Relaxed surfaces of Hf2N2Cl (P-3m1)

Miller indices refer to the conventional cell with roughly a = 3.6 Å, c = 6.5 Å. A slab's termination, or an adsorbate's site, needn't be the most stable one. Unless it was free, the lattice is the bulk crystal's, which may come from another functional.

A (0001) slab (2 Cl, 4 Hf and 4 N atoms), relaxed in r2SCAN with the first 3 atoms held:
10
Lattice="3.635 0 0 -1.8175 3.148 0 0 0 26.34" pbc="T T F"
N 0 2.099 11.884
Hf 1.817 1.049 12.048
Cl 0 0 14.292
Cl 0 0 7.839
Hf 0 2.099 9.629
N 1.817 1.049 10.006
Hf 0 2.099 16.598
N 1.817 1.049 16.683
Hf 1.817 1.049 18.843
N 0 2.099 18.829

A (0001) slab (4 Cl, 8 Hf and 8 N atoms), relaxed in r2SCAN:
20
Lattice="3.635 0 0 0 6.296 0 0 0 28.5843" pbc="T T F"
Cl 0 0.043 7.773
Hf 0 2.109 9.624
Hf 1.817 5.26 9.566
N 0 4.199 9.923
N 1.817 1.072 9.999
N 1.817 5.231 11.739
N 0 2.14 11.811
Hf 1.817 1.045 12.037
Hf 0 4.232 11.987
Cl 0 6.283 14.112
Cl 1.817 3.161 14.472
Hf 0 2.103 16.547
Hf 1.817 5.212 16.597
N 1.817 1.008 16.773
N 0 4.213 16.845
N 0 2.076 18.585
N 1.817 5.245 18.661
Hf 1.817 1.039 18.96
Hf 0 4.184 19.019
Cl 1.817 3.105 20.811
